Relaxed surfaces of Sc2Sr2La2SO7 (Cmmm)

Miller indices refer to the conventional cell with roughly a = 8.2 Å, b = 8.2 Å, c = 13.2 Å. A slab's termination, or an adsorbate's site, needn't be the most stable one. Unless it was free, the lattice is the bulk crystal's, which may come from another functional.

A (001) slab (4 La, 14 O, 2 S, 4 Sc and 4 Sr atoms), relaxed in r2SCAN with the first 10 atoms held:
28
Lattice="5.8267 0 0 -0.0147 5.8267 0 0 0 26.4448" pbc="T T F"
O 0 0 11.826
O 2.913 0 12.3
O -0.007 2.913 12.3
Sc 1.391 1.394 12.47
Sc 4.421 4.432 12.47
O 2.906 2.913 12.705
O 1.117 1.119 14.458
Sr 4.32 1.503 14.458
Sr 1.492 4.324 14.458
O 4.695 4.707 14.458
S 4.408 1.415 7.813
S 1.404 4.411 7.813
Sr 1.488 1.492 7.938
Sr 4.324 4.335 7.938
O 1.82 1.825 10.297
O 3.992 4.002 10.297
La 4.197 1.625 10.766
La 1.615 4.202 10.766
O 2.906 2.913 16.202
Sc 1.379 1.383 16.454
Sc 4.433 4.444 16.454
O 2.913 0 16.62
O -0.007 2.913 16.62
O 0 0 17.126
La 4.15 1.673 18.155
La 1.662 4.154 18.155
O 1.881 1.885 18.568
O 3.931 3.941 18.568

A (110) slab (8 La, 28 O, 4 S, 8 Sc and 8 Sr atoms), relaxed in r2SCAN:
56
Lattice="5.8267 0 0 0 13.2751 0 0 0 27.2935" pbc="T T F"
O 3.411 2.033 8.353
O 5.238 11.099 8.363
S 4.454 6.65 8.976
Sr 1.517 6.654 9.181
O 1.18 13.268 9.192
Sc 1.664 1.905 9.313
Sc 1.166 11.264 9.27
Sr 4.425 0.013 9.409
La 4.218 3.764 9.479
O 1.763 9.186 9.517
La 4.169 9.539 9.516
O 1.772 4.126 9.622
O 5.703 2.191 10.558
O 3.027 11.449 10.592
O 2.724 1.767 11.012
O 0.184 11.105 10.996
O 3.962 4.182 11.851
O 3.976 9.076 11.868
La 1.597 3.703 12.007
Sr 4.296 6.633 12.104
La 1.608 9.563 12.074
Sr 1.472 13.174 12.14
Sc 4.438 1.991 12.236
S 1.359 6.641 12.193
Sc 4.386 11.285 12.265
O 4.696 13.274 12.458
O 0.104 2.603 13.523
O 2.734 11.145 13.487
O 3.063 2.13 13.806
O 5.694 10.672 13.771
O 1.102 0.002 14.836
Sc 1.411 1.99 15.029
S 4.439 6.634 15.101
Sc 1.359 11.284 15.057
Sr 4.326 0.101 15.153
La 4.189 3.712 15.22
Sr 1.501 6.643 15.19
La 4.201 9.572 15.286
O 1.821 4.199 15.426
O 1.835 9.093 15.442
O 5.613 2.17 16.297
O 3.073 11.508 16.281
O 2.77 1.826 16.701
O 0.095 11.084 16.735
O 4.026 9.149 17.671
La 1.628 3.736 17.777
O 4.034 4.089 17.776
La 1.579 9.511 17.814
Sr 1.372 13.262 17.884
Sc 4.631 2.011 18.024
Sc 4.133 11.37 17.98
O 4.617 0.007 18.101
Sr 4.28 6.621 18.113
S 1.343 6.626 18.318
O 0.559 2.176 18.931
O 2.386 11.242 18.941

A (010) slab (12 La, 42 O, 6 S, 12 Sc and 12 Sr atoms), relaxed in r2SCAN with the first 41 atoms held:
84
Lattice="8.2506 0 0 0 13.2751 0 0 0 28.3714" pbc="T T F"
O 4.125 0 11.935
O 0 4.167 11.866
O 0 9.108 11.866
Sc 4.125 1.988 12.323
Sr 0 6.638 12.322
Sc 4.125 11.287 12.323
O 2.063 2.157 12.411
O 6.188 2.157 12.411
O 2.063 11.118 12.411
O 6.188 11.118 12.411
Sc 0 1.988 12.499
Sr 4.125 6.638 12.501
Sc 0 11.287 12.499
O 0 0 12.888
O 4.125 4.167 12.956
O 4.125 9.108 12.956
Sr 2.128 0 14.469
Sr 6.123 0 14.469
O 4.125 1.753 14.469
O 0 2.632 14.469
La 2.312 3.688 14.469
La 5.939 3.688 14.469
S 1.946 6.638 14.469
S 6.305 6.638 14.469
La 2.312 9.587 14.469
La 5.939 9.587 14.469
O 0 10.644 14.469
O 4.125 11.522 14.469
O 0 0 16.05
O 4.125 4.167 15.981
O 4.125 9.108 15.981
Sc 0 1.988 16.438
Sr 4.125 6.638 16.436
Sc 0 11.287 16.438
O 2.063 2.157 16.526
O 6.188 2.157 16.526
O 2.063 11.118 16.526
O 6.188 11.118 16.526
Sc 4.125 1.988 16.614
Sr 0 6.638 16.616
Sc 4.125 11.287 16.614
O 0 0 8.178
Sc 0 1.971 8.359
Sr 0 6.638 8.411
Sc 0 11.304 8.359
O 2.118 2.227 8.468
O 6.132 2.227 8.468
O 2.118 11.048 8.468
O 6.132 11.048 8.468
Sc 4.125 1.888 8.575
Sc 4.125 11.387 8.575
O 0 4.178 8.832
O 0 9.097 8.832
O 4.125 0 8.991
S 2.198 6.638 10.235
S 6.053 6.638 10.235
Sr 1.899 0 10.333
Sr 6.352 0 10.333
O 4.125 2.739 10.349
O 4.125 10.536 10.349
O 0 1.778 10.373
La 1.812 3.752 10.364
La 6.439 3.752 10.364
La 1.812 9.523 10.364
La 6.439 9.523 10.364
O 0 11.497 10.373
O 4.125 0 16.999
O 0 4.149 17.038
O 0 9.126 17.038
Sr 1.846 0 18.194
Sr 6.405 0 18.194
O 0 1.684 18.511
O 0 11.591 18.511
O 4.125 2.637 18.6
La 1.765 3.7 18.597
La 6.485 3.7 18.597
S 2.195 6.638 18.648
S 6.055 6.638 18.648
La 1.765 9.576 18.597
La 6.485 9.576 18.597
O 4.125 10.638 18.6
O 0 4.299 19.955
O 0 8.976 19.955
Sr 0 6.638 20.486

A (021) slab (12 La, 42 O, 6 S, 12 Sc and 12 Sr atoms), relaxed in r2SCAN with the first 35 atoms held:
84
Lattice="8.2506 0 0 4.1253 13.8982 0 0 0 28.161" pbc="T T F"
O 4.125 1.992 11.75
Sr 8.251 4.539 11.875
Sr 4.125 4.486 12.047
Sr 6.253 11.462 11.961
Sr 10.248 11.462 11.961
O 8.251 7.033 12.172
O 8.251 13.136 12.48
O 8.251 0.077 12.74
La 2.312 1.086 13.053
La 5.939 1.086 13.053
O 4.125 6.711 13.213
O 6.188 8.792 13.288
O 10.313 8.792 13.288
Sc 4.125 8.98 13.254
Sc 8.251 8.928 13.422
O 4.125 10.993 13.471
S 1.946 3.903 13.926
S 6.305 3.903 13.926
O 8.251 10.711 14.381
Sc 4.125 12.777 14.431
O 4.125 1.096 14.64
Sc 8.251 12.725 14.599
O 6.188 12.913 14.565
O 10.313 12.913 14.565
La 2.312 6.72 14.8
La 5.939 6.72 14.8
O 8.251 7.73 15.113
O 4.125 8.569 15.373
O 8.251 0.773 15.681
Sr 4.125 3.321 15.806
Sr 6.123 10.243 15.892
Sr 10.378 10.243 15.892
Sr 8.251 3.268 15.977
O 4.125 5.815 16.102
O 4.125 11.917 16.411
O 8.251 3.09 8.018
Sr 8.251 5.634 8.171
O 4.125 1.526 8.884
La 1.907 2.367 9.202
La 6.344 2.367 9.202
O 8.251 7.847 9.272
O 6.129 9.864 9.488
O 10.372 9.864 9.488
Sc 8.251 10.171 9.465
Sc 4.125 10.221 9.678
O 8.251 12.069 9.802
S 2.203 5.119 9.906
S 6.048 5.119 9.906
Sc 4.125 0.06 10.374
O 2.025 0.318 10.629
O 6.225 0.318 10.629
O 4.125 11.926 10.583
O 8.251 2.214 10.682
Sc 8.251 0.046 10.806
La 6.44 7.888 10.852
La 10.062 7.888 10.852
O 4.125 8.898 11.156
O 8.251 9.739 11.448
O 8.251 12.906 16.735
La 5.969 13.796 16.969
La 10.532 13.796 16.969
O 8.251 5.485 17.11
Sc 8.251 7.662 17.139
O 6.178 7.6 17.236
O 10.323 7.6 17.236
O 8.251 9.711 17.4
Sc 4.125 7.598 17.466
S 2.185 2.653 17.945
S 6.065 2.653 17.945
O 6.18 11.6 18.213
O 10.322 11.6 18.213
Sc 8.251 11.473 18.368
Sc 4.125 11.571 18.366
O 4.125 9.491 18.566
O 4.125 13.683 18.604
La 1.739 5.458 18.801
La 6.512 5.458 18.801
O 4.125 6.36 19.066
O 8.251 7.305 19.247
Sr 6.474 9.162 19.425
Sr 10.027 9.162 19.425
Sr 8.251 2.033 19.687
O 8.251 4.411 19.897
O 8.251 10.55 20.091
